Relaxed structures from a DFT study of Ga on Al's site in Al2O3 (C2/m)

They can include metastable forms and reference structures, such as a clean host or a free molecule. Learned potentials proposed many of the starting structures, and made any amorphous part.

A periodic cell (Al75GaO114), relaxed in HSE06:
190
Lattice="1.3653 11.6324 -5.4461 -10.4372 5.8162 -5.4461 3.1706 7.2702 10.8922" pbc="T T T"
Al -8.408 14.54 -9.281
Al -8.41 17.448 -9.28
O -8.01 11.629 -7.57
O -8.01 14.54 -7.574
O -8.012 17.449 -7.574
Al -5.206 13.106 -7.06
Al -5.199 16.003 -7.058
O -4.229 11.69 -6.757
O -4.261 14.553 -6.771
Al -8.336 10.178 -6.433
Al -8.325 13.086 -6.438
Al -2.42 14.545 -6.442
Al -8.324 15.995 -6.44
O -6.531 10.178 -5.766
O -0.587 11.632 -5.811
O -6.496 13.088 -5.812
O -6.493 15.997 -5.814
O -6.494 18.904 -5.812
O -8.491 8.717 -5.074
O -2.578 10.178 -5.078
O -8.491 11.64 -5.074
O -2.573 13.092 -5.076
O -8.482 14.543 -5.079
O -2.579 15.996 -5.082
Al -6.651 5.817 -4.452
Al -6.651 14.541 -4.452
Al -6.651 17.449 -4.452
Al -6.66 8.725 -4.438
Al -0.748 10.178 -4.448
Al -6.66 11.633 -4.438
Al -0.749 13.089 -4.448
Al -6.652 20.357 -4.449
O -4.814 8.727 -4.124
O 1.093 10.177 -4.123
O -4.815 11.63 -4.125
O 1.089 13.085 -4.122
O -4.811 14.538 -4.13
O -4.81 17.448 -4.13
Al -3.874 7.273 -3.84
Al -3.875 10.178 -3.836
Al -3.876 13.084 -3.84
Al -3.876 15.993 -3.841
O -6.964 4.365 -3.318
O -6.965 7.268 -3.314
O -1.058 8.723 -3.316
O -6.976 10.179 -3.301
O -1.061 11.632 -3.316
O -6.966 13.089 -3.314
O -1.059 14.543 -3.316
O -6.962 15.994 -3.319
O -6.961 18.902 -3.318
O -6.963 21.812 -3.315
O -3.473 4.366 -2.131
O -3.475 7.273 -2.133
O -3.475 10.179 -2.13
O -3.477 13.085 -2.133
O -3.478 15.992 -2.136
O -3.477 18.904 -2.135
Al -0.663 5.817 -1.61
Al -6.564 7.273 -1.608
Al -0.661 8.724 -1.61
Al -6.564 10.179 -1.6
Al -0.662 11.632 -1.61
Al -6.565 13.086 -1.608
Al -0.66 14.54 -1.611
Al -6.564 15.994 -1.612
Al -0.66 17.448 -1.617
Al -6.564 18.902 -1.611
Al -6.561 21.811 -1.611
O 0.269 4.362 -1.318
O -5.627 5.821 -1.323
O 0.273 7.27 -1.32
O -5.628 8.726 -1.319
O 0.273 10.178 -1.32
O -5.629 11.634 -1.319
O 0.272 13.086 -1.319
O -5.631 14.539 -1.323
O 0.273 15.995 -1.319
O -5.628 17.448 -1.325
O -5.629 20.357 -1.323
Al -3.787 5.819 -0.998
Al -3.787 8.725 -0.997
Al -3.788 11.633 -0.996
Al 2.113 13.086 -0.992
Al -3.791 14.539 -1
Al -3.788 17.448 -1.004
Al -3.791 20.356 -0.999
O -1.955 2.912 -0.364
O -1.957 5.819 -0.368
O -1.957 8.725 -0.368
O -7.86 10.179 -0.361
O -1.957 11.633 -0.367
O -7.858 13.086 -0.364
O -1.956 14.539 -0.37
O -1.958 17.448 -0.384
O -3.945 7.272 0.363
O -3.945 10.178 0.365
O 1.955 11.633 0.367
O -3.945 13.084 0.364
O 1.955 14.541 0.369
O -3.948 15.987 0.354
O -3.948 18.909 0.355
O -3.945 21.812 0.365
Al -2.115 4.363 0.992
Al -2.116 7.272 0.992
Al -2.115 10.178 0.993
Al -8.016 11.633 0.997
Al -2.115 13.083 0.993
Al -2.115 15.984 0.973
Al -2.114 18.912 0.973
O -0.276 4.364 1.324
O -0.277 7.274 1.323
O -6.176 8.726 1.32
O -0.274 10.179 1.322
O -6.174 11.633 1.322
O -0.275 13.087 1.324
O -6.171 14.541 1.323
O -0.277 15.994 1.325
O -6.168 17.447 1.322
O -0.276 18.904 1.324
O -6.17 20.354 1.323
Al 0.655 2.908 1.615
Al 0.655 5.819 1.616
Al -5.241 7.271 1.606
Al 0.661 8.726 1.612
Al -5.239 10.178 1.61
Al 0.662 11.633 1.612
Al -5.238 13.086 1.611
Al 0.662 14.54 1.615
Al -5.232 15.994 1.612
Al 0.66 17.449 1.611
Al -5.232 18.901 1.612
O -2.426 5.817 2.125
O -2.429 8.725 2.127
O -2.429 11.63 2.129
O -2.432 14.539 2.125
O -2.457 17.448 2.069
O -2.431 20.358 2.125
O 1.057 2.908 3.321
O 1.057 5.817 3.321
O 1.062 8.723 3.318
O -4.841 10.179 3.316
O 1.064 11.629 3.318
O -4.839 13.087 3.318
O 1.08 14.532 3.317
O -4.839 15.997 3.322
O 1.057 17.448 3.319
O 1.079 20.365 3.316
Al -2.026 8.722 3.832
Al -2.027 11.624 3.834
Al -2.035 14.52 3.833
Ga -2.03 17.448 3.832
O -1.092 7.269 4.126
O -1.091 10.173 4.125
O -6.992 11.633 4.125
O -1.09 13.074 4.122
O -6.994 14.541 4.125
O -1.058 15.936 4.135
Al 0.747 4.362 4.455
Al 0.748 7.271 4.455
Al 0.75 10.177 4.453
Al -5.152 11.633 4.452
Al 0.752 13.082 4.453
Al -5.154 14.541 4.455
Al 0.766 15.987 4.454
Al 0.765 18.909 4.453
O -3.321 8.725 5.075
O 2.581 10.176 5.08
O -3.321 11.631 5.079
O 2.584 13.082 5.083
O -3.325 14.539 5.081
O 2.584 15.995 5.082
O 0.589 5.817 5.816
O 0.591 8.723 5.814
O 0.593 11.63 5.813
O -5.311 13.085 5.813
O 0.6 14.534 5.817
Al 2.424 8.725 6.442
Al -3.48 10.181 6.439
Al 2.427 11.631 6.441
Al 2.426 14.536 6.445
O -1.639 10.179 6.768
O -1.639 13.088 6.765
Al -0.702 8.725 7.059
Al -0.703 11.633 7.055
O 2.111 7.271 7.576
O 2.113 10.179 7.574
O 2.114 13.083 7.576
Al 2.512 7.271 9.282
Al 2.506 10.178 9.281

A periodic cell (Al75GaO114), relaxed in DD-r2SCAN (33.2% exact exchange):
190
Lattice="1.3586 11.5454 -5.41 -10.3475 5.7727 -5.41 3.1359 7.2159 10.82" pbc="T T T"
Al -8.329 14.43 -9.219
Al -8.331 17.317 -9.219
O -7.933 11.541 -7.52
O -7.934 14.43 -7.524
O -7.936 17.318 -7.524
Al -5.161 13.007 -7.012
Al -5.154 15.883 -7.011
O -4.19 11.6 -6.714
O -4.221 14.443 -6.728
Al -8.261 10.102 -6.389
Al -8.251 12.987 -6.394
Al -2.394 14.435 -6.398
Al -8.25 15.874 -6.396
O -0.577 11.544 -5.77
O -6.437 12.989 -5.771
O -6.435 15.876 -5.773
O -6.435 18.762 -5.771
O -6.471 10.102 -5.726
O -2.556 15.876 -5.05
O -8.419 8.652 -5.042
O -2.555 10.101 -5.047
O -8.419 11.552 -5.042
O -2.549 12.994 -5.044
O -8.41 14.434 -5.047
Al -6.594 5.774 -4.423
Al -6.603 8.659 -4.409
Al -0.739 10.101 -4.419
Al -6.603 11.545 -4.409
Al -0.74 12.99 -4.419
Al -6.595 14.432 -4.422
Al -6.594 17.318 -4.422
Al -6.595 20.205 -4.419
O -4.772 8.661 -4.095
O 1.086 10.101 -4.094
O -4.773 11.542 -4.095
O 1.083 12.986 -4.092
O -4.769 14.429 -4.1
O -4.768 17.317 -4.1
Al -3.837 7.218 -3.814
Al -3.837 10.102 -3.811
Al -3.838 12.986 -3.814
Al -3.839 15.873 -3.815
O -6.909 4.331 -3.295
O -6.91 7.214 -3.291
O -1.052 8.657 -3.294
O -6.92 10.102 -3.278
O -1.054 11.545 -3.293
O -6.911 12.99 -3.291
O -1.053 14.434 -3.293
O -6.907 15.874 -3.295
O -6.906 18.76 -3.295
O -6.908 21.649 -3.292
O -3.438 4.333 -2.117
O -3.441 7.218 -2.119
O -3.441 10.103 -2.116
O -3.443 12.987 -2.118
O -3.443 15.872 -2.122
O -3.443 18.762 -2.121
Al -0.659 5.773 -1.599
Al -6.513 7.218 -1.597
Al -0.658 8.659 -1.599
Al -6.513 10.103 -1.59
Al -0.659 11.544 -1.599
Al -6.514 12.988 -1.597
Al -0.657 14.431 -1.6
Al -6.512 15.874 -1.601
Al -0.656 17.317 -1.606
Al -6.512 18.761 -1.6
Al -6.51 21.648 -1.599
O 0.269 4.329 -1.311
O -5.58 5.777 -1.315
O 0.272 7.215 -1.313
O -5.58 8.66 -1.312
O 0.273 10.102 -1.313
O -5.581 11.546 -1.312
O 0.272 12.987 -1.312
O -5.583 14.43 -1.316
O 0.272 15.874 -1.312
O -5.581 17.317 -1.318
O -5.582 20.204 -1.316
Al -3.754 5.775 -0.99
Al -3.755 8.66 -0.989
Al -3.756 11.545 -0.988
Al 2.097 12.988 -0.985
Al -3.759 14.43 -0.993
Al -3.756 17.317 -0.996
Al -3.758 20.204 -0.991
O -1.938 2.89 -0.359
O -1.94 5.775 -0.363
O -1.94 8.66 -0.363
O -7.795 10.103 -0.356
O -1.94 11.545 -0.362
O -7.793 12.987 -0.359
O -1.939 14.43 -0.365
O -1.941 17.317 -0.378
O -3.915 7.217 0.359
O -3.915 10.102 0.361
O 1.938 11.546 0.363
O -3.915 12.986 0.36
O 1.937 14.432 0.365
O -3.918 15.868 0.351
O -3.917 18.767 0.351
O -3.914 21.648 0.361
Al -2.1 4.33 0.986
Al -2.1 7.217 0.985
Al -2.1 10.101 0.986
Al -7.953 11.546 0.99
Al -2.1 12.985 0.987
Al -2.1 15.865 0.968
Al -2.099 18.77 0.968
O -0.276 4.331 1.318
O -0.277 7.219 1.317
O -6.128 8.66 1.313
O -0.274 10.103 1.316
O -6.126 11.545 1.316
O -0.275 12.989 1.317
O -6.123 14.432 1.317
O -0.277 15.874 1.319
O -6.12 17.317 1.316
O -0.276 18.762 1.318
O -6.122 20.202 1.317
Al 0.651 2.886 1.605
Al 0.652 5.775 1.605
Al -5.197 7.216 1.596
Al 0.658 8.66 1.602
Al -5.195 10.102 1.6
Al 0.658 11.546 1.602
Al -5.194 12.988 1.601
Al 0.658 14.431 1.605
Al -5.188 15.874 1.602
Al 0.655 17.318 1.601
Al -5.188 18.759 1.602
O -2.413 5.773 2.112
O -2.415 8.659 2.114
O -2.415 11.543 2.115
O -2.418 14.43 2.112
O -2.442 17.318 2.059
O -2.418 20.205 2.112
O 1.05 2.886 3.299
O 1.05 5.773 3.299
O 1.054 8.658 3.296
O -4.8 10.102 3.294
O 1.057 11.542 3.296
O -4.798 12.989 3.296
O 1.071 14.423 3.295
O -4.797 15.878 3.3
O 1.049 17.317 3.297
O 1.071 20.212 3.294
Al -2.016 8.656 3.807
Al -2.017 11.537 3.809
Al -2.024 14.412 3.808
Ga -2.021 17.317 3.808
O -1.086 7.215 4.097
O -1.085 10.097 4.096
O -6.938 11.546 4.097
O -1.084 12.977 4.094
O -6.939 14.433 4.097
O -1.054 15.819 4.106
Al 0.738 4.329 4.426
Al 0.739 7.216 4.426
Al 0.741 10.1 4.425
Al -5.113 11.545 4.423
Al 0.743 12.984 4.424
Al -5.115 14.432 4.426
Al 0.755 15.867 4.425
Al 0.755 18.768 4.424
O -3.297 8.659 5.045
O 2.557 10.1 5.049
O -3.298 11.544 5.048
O -3.301 14.431 5.05
O 2.559 12.984 5.051
O 2.56 15.875 5.051
O 0.578 5.773 5.775
O 0.58 8.658 5.774
O 0.582 11.543 5.773
O -5.274 12.987 5.773
O 0.588 14.425 5.776
Al 2.398 8.659 6.399
Al -3.458 10.104 6.397
Al 2.401 11.544 6.398
Al 2.4 14.427 6.402
O -1.633 10.102 6.725
O -1.632 12.989 6.722
Al -0.7 8.659 7.013
Al -0.7 11.546 7.009
O 2.083 7.216 7.527
O 2.085 10.102 7.525
O 2.086 12.985 7.527
Al 2.48 7.216 9.221
Al 2.475 10.101 9.22

A periodic cell (Al75GaO114), relaxed in r2SCAN:
190
Lattice="1.3651 11.64 -5.4524 -10.4439 5.82 -5.4524 3.1743 7.275 10.9047" pbc="T T T"
Al -8.413 14.549 -9.292
Al -8.415 17.459 -9.291
O -8.011 11.636 -7.58
O -8.013 14.549 -7.583
O -8.014 17.46 -7.583
Al -5.213 13.113 -7.067
Al -5.205 16.012 -7.065
O -4.232 11.697 -6.766
O -4.265 14.56 -6.78
Al -2.422 14.553 -6.45
Al -8.341 10.184 -6.442
Al -8.33 13.094 -6.446
Al -8.329 16.005 -6.448
O -6.535 10.185 -5.769
O -0.588 11.639 -5.816
O -6.501 13.095 -5.816
O -6.498 16.006 -5.818
O -6.498 18.916 -5.817
O -8.497 8.723 -5.081
O -2.581 10.184 -5.086
O -8.497 11.647 -5.081
O -2.576 13.1 -5.083
O -8.488 14.552 -5.086
O -2.583 16.006 -5.089
Al -6.656 5.821 -4.455
Al -0.75 10.184 -4.451
Al -0.751 13.097 -4.451
Al -6.657 14.55 -4.455
Al -6.656 17.46 -4.455
Al -6.658 20.37 -4.452
Al -6.665 8.73 -4.441
Al -6.665 11.64 -4.441
O -4.819 8.732 -4.128
O 1.092 10.184 -4.126
O -4.819 11.637 -4.128
O 1.088 13.093 -4.125
O -4.815 14.547 -4.133
O -4.815 17.459 -4.132
Al -3.876 7.277 -3.845
Al -3.877 10.185 -3.842
Al -3.877 13.092 -3.845
Al -3.878 16.003 -3.846
O -6.972 4.367 -3.32
O -6.974 7.273 -3.316
O -1.063 8.728 -3.318
O -6.984 10.185 -3.303
O -1.066 11.639 -3.318
O -6.974 13.097 -3.316
O -1.065 14.552 -3.318
O -6.97 16.005 -3.32
O -6.969 18.914 -3.32
O -6.972 21.826 -3.317
O -3.472 4.368 -2.134
O -3.474 7.277 -2.136
O -3.474 10.185 -2.134
O -3.476 13.093 -2.136
O -3.476 16.002 -2.139
O -3.476 18.916 -2.139
Al -0.665 5.82 -1.611
Al -6.57 7.277 -1.609
Al -0.664 8.73 -1.611
Al -6.57 10.186 -1.602
Al -0.664 11.639 -1.611
Al -6.571 13.094 -1.609
Al -0.662 14.549 -1.612
Al -6.569 16.004 -1.613
Al -0.662 17.459 -1.618
Al -6.569 18.914 -1.612
Al -6.566 21.825 -1.611
O 0.27 4.364 -1.321
O -5.63 5.824 -1.325
O 0.274 7.275 -1.323
O -5.631 8.731 -1.322
O 0.274 10.184 -1.323
O -5.631 11.641 -1.321
O 0.273 13.094 -1.321
O -5.633 14.548 -1.326
O 0.273 16.005 -1.321
O -5.631 17.459 -1.327
O -5.632 20.37 -1.326
Al -3.788 5.822 -1
Al -3.789 8.73 -0.999
Al -3.79 11.64 -0.998
Al 2.114 13.094 -0.994
Al -3.793 14.548 -1.002
Al -3.79 17.459 -1.005
Al -3.793 20.369 -1.001
O -1.956 2.913 -0.363
O -1.958 5.822 -0.366
O -1.958 8.731 -0.366
O -7.864 10.185 -0.36
O -1.958 11.64 -0.365
O -7.862 13.094 -0.362
O -1.957 14.548 -0.368
O -1.959 17.459 -0.381
O -3.948 7.276 0.363
O -3.948 10.185 0.364
O 1.956 11.641 0.367
O -3.948 13.093 0.363
O 1.955 14.55 0.369
O -3.951 15.998 0.354
O -3.951 18.921 0.354
O -3.948 21.826 0.364
Al -2.117 4.365 0.995
Al -2.118 7.276 0.995
Al -2.117 10.184 0.996
Al -8.021 11.64 1
Al -2.118 13.091 0.996
Al -2.117 15.994 0.977
Al -2.116 18.925 0.977
O -0.277 4.366 1.327
O -0.278 7.278 1.327
O -6.18 8.731 1.323
O -0.276 10.186 1.325
O -6.179 11.64 1.325
O -0.277 13.095 1.327
O -6.176 14.55 1.326
O -0.279 16.004 1.329
O -6.172 17.459 1.325
O -0.278 18.916 1.328
O -6.175 20.367 1.327
Al 0.657 2.909 1.617
Al 0.657 5.822 1.617
Al -5.243 7.275 1.608
Al 0.663 8.731 1.614
Al -5.24 10.185 1.612
Al 0.663 11.64 1.614
Al -5.239 13.095 1.613
Al 0.664 14.549 1.617
Al -5.233 16.004 1.614
Al 0.661 17.46 1.614
Al -5.233 18.913 1.614
O -2.431 5.821 2.129
O -2.433 8.73 2.131
O -2.434 11.637 2.133
O -2.438 14.548 2.129
O -2.463 17.46 2.074
O -2.437 20.371 2.129
O 1.061 2.91 3.324
O 1.062 5.821 3.324
O 1.066 8.729 3.321
O -4.839 10.185 3.319
O 1.068 11.637 3.321
O -4.838 13.096 3.321
O 1.084 14.542 3.32
O -4.836 16.008 3.325
O 1.062 17.459 3.322
O 1.083 20.377 3.319
Al -2.028 8.727 3.837
Al -2.03 11.632 3.84
Al -2.038 14.531 3.838
Ga -2.033 17.459 3.837
O -1.092 7.274 4.13
O -1.09 10.18 4.129
O -6.994 11.64 4.129
O -1.09 13.084 4.126
O -6.996 14.551 4.129
O -1.057 15.947 4.139
Al 0.749 4.365 4.459
Al 0.75 7.275 4.459
Al 0.752 10.183 4.458
Al -5.154 11.64 4.456
Al 0.753 13.091 4.457
Al -5.156 14.551 4.459
Al 0.767 15.998 4.458
Al 0.767 18.921 4.457
O -3.322 8.73 5.084
O 2.584 10.183 5.088
O -3.322 11.638 5.087
O 2.586 13.09 5.091
O -3.326 14.549 5.089
O 2.587 16.005 5.09
O 0.59 5.82 5.821
O 0.592 8.729 5.819
O 0.593 11.637 5.818
O -5.314 13.094 5.819
O 0.6 14.543 5.822
Al -3.482 10.188 6.448
Al 2.429 11.638 6.45
Al 2.426 8.73 6.451
Al 2.428 14.545 6.454
O -1.64 10.185 6.778
O -1.64 13.096 6.774
Al -0.7 8.73 7.068
Al -0.701 11.641 7.063
O 2.11 7.275 7.587
O 2.112 10.185 7.585
O 2.112 13.091 7.587
Al 2.513 7.275 9.293
Al 2.508 10.184 9.293
